Relaxed surfaces of Sb2Se2Te (R-3m)

Miller indices refer to the conventional cell with roughly a = 4.1 Å, c = 27.8 Å. A slab's termination, or an adsorbate's site, needn't be the most stable one. Unless it was free, the lattice is the bulk crystal's, which may come from another functional.

A (0001) slab (4 Sb, 4 Se and 2 Te atoms), relaxed in r2SCAN+rVV10:
10
Lattice="4.1165 0 0 -2.0583 3.565 0 0 0 31.2555" pbc="T T F"
Se 0 0 7.145
Sb 2.058 1.188 8.637
Te 0 2.377 10.7
Sb 0 0 12.752
Se 2.058 1.188 14.26
Se 0 2.377 16.996
Sb 0 0 18.504
Te 2.058 1.188 20.556
Sb 0 2.377 22.618
Se 0 0 24.11
